Relaxed structures: I-42d MgGeP2(001) on P63/mmc CuScO2(11-20)

2 cells of MgGeP2(001) on 1 of CuScO2(11-20), with [010] along [1-100]; the film is strained by −1.0% and −3.2% in the plane and +2.8% along its normal. The learned potential PET-MAD placed the film on the substrate, for up to three pairs of terminations. DFT then relaxed up to 6 Å on each side of the interface, with the rest of the substrate held and the rest of the film rigid, and the same atoms of each slab alone.

The interface (24 Cu, 14 Ge, 14 Mg, 48 O, 28 P and 24 Sc atoms), relaxed in r2SCAN+rVV10:
152
Lattice="5.5636 0 0 0 11.3781 0 0 0 50.4" pbc="T T F"
O 1.075 1.029 6.513
O 1.072 4.646 6.523
O 4.488 6.72 6.517
O 4.487 10.335 6.523
Sc 2.779 5.684 6.633
Sc 2.78 11.372 6.633
Cu 1.067 2.837 6.653
Cu 4.499 8.527 6.656
Sc 5.561 5.685 7.946
Sc 5.562 11.375 7.945
O 3.709 1.027 8.062
Cu 3.661 2.841 8.115
O 3.707 4.657 8.067
O 1.852 6.717 8.063
Cu 1.897 8.531 8.116
O 1.853 10.347 8.067
Cu 0.94 2.843 9.632
Cu 4.628 8.533 9.632
Sc 2.781 0.001 9.703
O 0.929 1.013 9.651
O 0.928 4.675 9.654
Sc 2.781 5.688 9.703
O 4.634 6.702 9.652
O 4.635 10.365 9.652
Sc 0 0 11.246
O 3.709 1.02 11.246
Cu 3.709 2.845 11.246
O 3.709 4.669 11.246
Sc 0 5.689 11.246
O 1.855 6.709 11.246
Cu 1.855 8.534 11.246
O 1.855 10.358 11.246
Sc 2.782 0 12.853
O 0.927 1.02 12.853
Cu 0.927 2.845 12.853
O 0.927 4.669 12.853
Sc 2.782 5.689 12.853
O 4.636 6.709 12.853
Cu 4.636 8.534 12.853
O 4.636 10.358 12.853
Sc 0 0 14.459
O 3.709 1.02 14.459
Cu 3.709 2.845 14.459
O 3.709 4.669 14.459
Sc 0 5.689 14.459
O 1.855 6.709 14.459
Cu 1.855 8.534 14.459
O 1.855 10.358 14.459
Sc 2.782 0 16.065
O 0.927 1.02 16.065
Cu 0.927 2.845 16.065
O 0.927 4.669 16.065
Sc 2.782 5.689 16.065
O 4.636 6.709 16.065
Cu 4.636 8.534 16.065
O 4.636 10.358 16.065
Sc 0 0 17.671
O 3.709 1.02 17.671
Cu 3.709 2.845 17.671
O 3.709 4.669 17.671
Sc 0 5.689 17.671
O 1.855 6.709 17.671
Cu 1.855 8.534 17.671
O 1.855 10.358 17.671
O 0.927 1.041 19.23
O 4.621 10.352 19.233
Cu 0.94 2.859 19.257
O 0.947 4.68 19.283
Sc 2.797 5.698 19.294
O 4.654 6.704 19.293
Cu 4.638 8.529 19.262
Sc 2.77 11.372 19.273
Sc 5.53 0.036 20.805
Cu 1.851 8.52 20.823
O 1.814 10.34 20.84
O 3.665 1.038 20.853
Cu 3.706 2.852 20.89
O 3.733 4.674 20.907
Sc 0.029 5.684 20.873
O 1.893 6.698 20.941
O 4.581 10.337 22.283
O 0.88 1.002 22.409
Cu 0.885 2.822 22.44
O 0.969 4.649 22.514
O 4.699 6.663 22.515
Sc 2.726 11.344 22.497
Sc 2.845 5.669 22.556
Cu 4.658 8.514 22.59
Sc 5.54 11.207 23.891
Sc 0.09 5.669 24.022
O 3.747 0.911 24.056
Cu 3.856 2.75 24.061
O 3.879 4.609 24.115
O 1.778 10.459 24.122
O 1.927 6.479 24.293
P 4.305 8.955 24.962
Cu 2.156 8.16 25.35
Mg 2.819 5.263 25.642
Mg 2.862 11.267 25.566
Ge 0.387 1.77 25.984
P 0.633 4.042 26.408
Ge 5.473 8.034 26.565
P 2.454 2.757 26.788
P 1.76 9.097 27.398
P 4.509 0.679 27.504
P 4.266 6.358 27.554
Mg 0.198 4.787 28.778
Ge 3.129 1.935 28.894
Ge 2.942 7.705 28.889
Mg 0.245 10.483 28.864
P 1.802 0.548 30.22
P 4.316 3.38 30.248
P 1.736 6.192 30.194
P 4.269 9.048 30.239
Mg 0.267 1.969 31.597
Ge 3.051 4.811 31.583
Mg 0.267 7.658 31.597
Ge 3.051 10.5 31.583
P 4.444 0.37 32.949
P 1.656 3.563 32.947
P 4.444 6.059 32.949
P 1.656 9.252 32.947
Mg 3.049 1.967 34.295
Ge 0.269 4.81 34.319
Mg 3.049 7.656 34.295
Ge 0.269 10.499 34.319
P 1.507 0.546 35.669
P 4.589 3.387 35.669
P 1.507 6.235 35.669
P 4.589 9.076 35.669
Ge 0.269 1.966 37.027
Mg 3.049 4.813 37.041
Ge 0.269 7.655 37.027
Mg 3.049 10.502 37.041
P 4.464 0.683 38.419
P 1.661 3.238 38.367
P 4.464 6.372 38.419
P 1.661 8.927 38.367
Ge 3.031 1.974 39.713
Ge 3.031 7.663 39.713
Mg 0.34 4.805 39.814
Mg 0.34 10.494 39.814
P 4.284 3.344 41.105
P 4.284 9.034 41.105
P 1.785 0.668 41.209
P 1.785 6.357 41.209
Ge 3.45 5.137 42.263
Ge 3.45 10.826 42.263
Mg 5.536 1.823 42.686
Mg 5.536 7.512 42.686
P 4.788 5.479 43.929
P 4.788 11.168 43.929

The strained slab of I-42d MgGeP2(001) alone (14 Ge, 14 Mg and 28 P atoms), relaxed in r2SCAN+rVV10:
56
Lattice="5.5636 0 0 0 11.3781 0 0 0 33.6" pbc="T T F"
P 5.256 3.942 7.321
P 5.255 9.632 7.32
Mg 3.035 4.569 8.343
Mg 3.034 10.258 8.343
Ge 5.527 2.436 8.85
Ge 5.526 8.126 8.848
P 4.284 0.734 9.814
P 4.284 6.424 9.815
P 1.711 3.259 10.051
P 1.71 8.947 10.05
Mg 0.224 4.924 11.216
Mg 0.224 10.613 11.216
Ge 3.054 1.955 11.397
Ge 3.054 7.644 11.398
P 1.784 0.547 12.71
P 4.33 3.429 12.67
P 1.784 6.237 12.71
P 4.33 9.118 12.671
Mg 0.259 1.974 14.064
Ge 3.042 4.816 14.05
Mg 0.259 7.663 14.064
Ge 3.042 10.505 14.05
P 4.436 0.375 15.415
P 1.648 3.569 15.414
P 4.436 6.064 15.415
P 1.648 9.258 15.414
Mg 3.041 1.972 16.762
Ge 0.26 4.816 16.786
Mg 3.041 7.661 16.762
Ge 0.26 10.505 16.786
P 1.499 0.552 18.136
P 4.58 3.392 18.137
P 1.499 6.241 18.136
P 4.58 9.081 18.137
Ge 0.26 1.972 19.494
Mg 3.041 4.819 19.508
Ge 0.26 7.661 19.494
Mg 3.041 10.508 19.508
P 1.653 3.243 20.834
P 1.653 8.932 20.834
P 4.456 0.689 20.886
P 4.456 6.378 20.886
Ge 3.022 1.979 22.18
Ge 3.022 7.668 22.18
Mg 0.331 4.81 22.281
Mg 0.331 10.499 22.281
P 4.276 3.35 23.572
P 4.276 9.039 23.572
P 1.776 0.673 23.676
P 1.776 6.362 23.676
Ge 3.442 5.143 24.73
Ge 3.442 10.832 24.73
Mg 5.528 1.828 25.153
Mg 5.528 7.517 25.153
P 4.78 5.485 26.396
P 4.78 11.174 26.396
